Relaxed crystal structures

NaVW2O8 (P2/c), relaxed in r2SCAN+U:
{"group": "P2/c", "cell": {"a": 9.868, "b": 5.719, "c": 4.992, "beta": 90.05}, "sites": [["V", "2e", 0, 0.6545, 0.25], ["Na", "2f", 0.5, 0.6921, 0.25], ["W", "4g", 0.2382, 0.1825, 0.2658], ["O", "4g", 0.3548, 0.3812, 0.3858], ["O", "4g", 0.1094, 0.6256, 0.6014], ["O", "4g", 0.3301, 0.0888, 0.9571], ["O", "4g", 0.1262, 0.1284, 0.5838]]}

Ga2VO4(PO4) (C2), relaxed in r2SCAN+U:
{"group": "C2", "cell": {"a": 7.192, "b": 7.214, "c": 7.047, "beta": 89.74}, "sites": [["P", "2a", 0, 0.318, 0], ["V", "2b", 0, 0.6766, 0.5], ["Ga", "4c", 0.1817, 0.0008, 0.2386], ["O", "4c", 0.0349, 0.1982, 0.1765], ["O", "4c", 0.1696, 0.4419, 0.9627], ["O", "4c", 0.9686, 0.8068, 0.6991], ["O", "4c", 0.8091, 0.5423, 0.4575]]}

Al2VO4(PO4) (C2), relaxed in HSE06:
{"group": "C2", "cell": {"a": 7.523, "b": 7.551, "c": 7.474, "beta": 89.98}, "sites": [["P", "2a", 0, 0.301, 0], ["V", "2b", 0, 0.7367, 0.5], ["Al", "4c", 0.2181, 0.02, 0.2397], ["O", "4c", 0.095, 0.1851, 0.1364], ["O", "4c", 0.1354, 0.419, 0.9072], ["O", "4c", 0.9266, 0.8628, 0.6708], ["O", "4c", 0.8337, 0.609, 0.4211]]}

Y2VO4(PO4) (I-4m2), relaxed in r2SCAN+U:
{"group": "I-4m2", "cell": {"a": 7.029, "c": 6.156}, "sites": [["Y", "2a", 0, 0, 0], ["Y", "2c", 0, 0.5, 0.25], ["V", "2b", 0, 0, 0.5], ["P", "2d", 0, 0.5, 0.75], ["O", "8i", 0, 0.1846, 0.3212], ["O", "8i", 0, 0.3275, 0.9061]]}

Al2VO4(PO4) (P21212), relaxed in r2SCAN+U:
{"group": "P2_12_12", "cell": {"a": 7.317, "b": 7.208, "c": 7.436}, "sites": [["P", "2a", 0, 0, 0.0642], ["V", "2b", 0, 0.5, 0.4671], ["Al", "4c", 0.2017, 0.2352, 0.7634], ["O", "4c", 0.0807, 0.1555, 0.9491], ["O", "4c", 0.15, 0.9168, 0.1823], ["O", "4c", 0.9514, 0.6844, 0.6009], ["O", "4c", 0.8189, 0.4504, 0.3322]]}

Al2VO4(PO4) (P2221), relaxed in r2SCAN+U:
{"group": "P222_1", "cell": {"a": 7.346, "b": 7.397, "c": 7.181}, "sites": [["P", "2a", 0.3007, 0, 0], ["V", "2b", 0.8054, 0.5, 0], ["Al", "2c", 0, 0.1822, 0.25], ["Al", "2d", 0.5, 0.7152, 0.25], ["O", "4e", 0.1817, 0.0533, 0.1666], ["O", "4e", 0.4227, 0.1567, 0.9387], ["O", "4e", 0.6739, 0.57, 0.1797], ["O", "4e", 0.9351, 0.6793, 0.934]]}

Al2VO4(AsO4) (C2), relaxed in r2SCAN+U:
{"group": "C2", "cell": {"a": 7.368, "b": 7.368, "c": 7.215, "beta": 89.67}, "sites": [["As", "2a", 0, 0.315, 0], ["V", "2b", 0, 0.6908, 0.5], ["Al", "4c", 0.1895, 0.0046, 0.2441], ["O", "4c", 0.0494, 0.1874, 0.185], ["O", "4c", 0.1772, 0.4483, 0.9488], ["O", "4c", 0.945, 0.8213, 0.6864], ["O", "4c", 0.8208, 0.5589, 0.4373]]}

AlVSi2O8 (C2), relaxed in r2SCAN+U:
{"group": "C2", "cell": {"a": 7.509, "b": 7.518, "c": 7.385, "beta": 89.87}, "sites": [["Al", "2a", 0, 0.302, 0], ["V", "2b", 0, 0.7309, 0.5], ["Si", "4c", 0.2125, 0.0221, 0.2322], ["O", "4c", 0.0759, 0.1713, 0.1784], ["O", "4c", 0.1724, 0.4352, 0.9216], ["O", "4c", 0.898, 0.8619, 0.656], ["O", "4c", 0.846, 0.5998, 0.3958]]}

Al2VO4(PO4) (P3221), relaxed in r2SCAN+U:
{"group": "P3_221", "cell": {"a": 5.086, "c": 22.485}, "sites": [["P", "3b", 0.4595, 0, "1/6"], ["V", "3a", 0.4696, 0, "2/3"], ["Al", "6c", 0.4646, 0.9997, 0.9131], ["O", "6c", 0.4068, 0.2459, 0.1935], ["O", "6c", 0.7037, 0.1377, 0.1184], ["O", "6c", 0.4198, 0.2857, 0.6928], ["O", "6c", 0.7224, 0.1191, 0.6093]]}

Al2VO4(PO4) (Amm2), relaxed in r2SCAN+U:
{"group": "Amm2", "cell": {"a": 5.933, "b": 5.315, "c": 7.779}, "sites": [["P", "2a", 0, 0, 0.35], ["V", "2b", 0.5, 0, 0.6467], ["Al", "4c", 0.2518, 0, 0.0043], ["O", "4c", 0.2084, 0, 0.2373], ["O", "4d", 0, 0.2421, 0.4696], ["O", "4c", 0.2733, 0, 0.7688], ["O", "4e", 0.5, 0.2731, 0.5197]]}
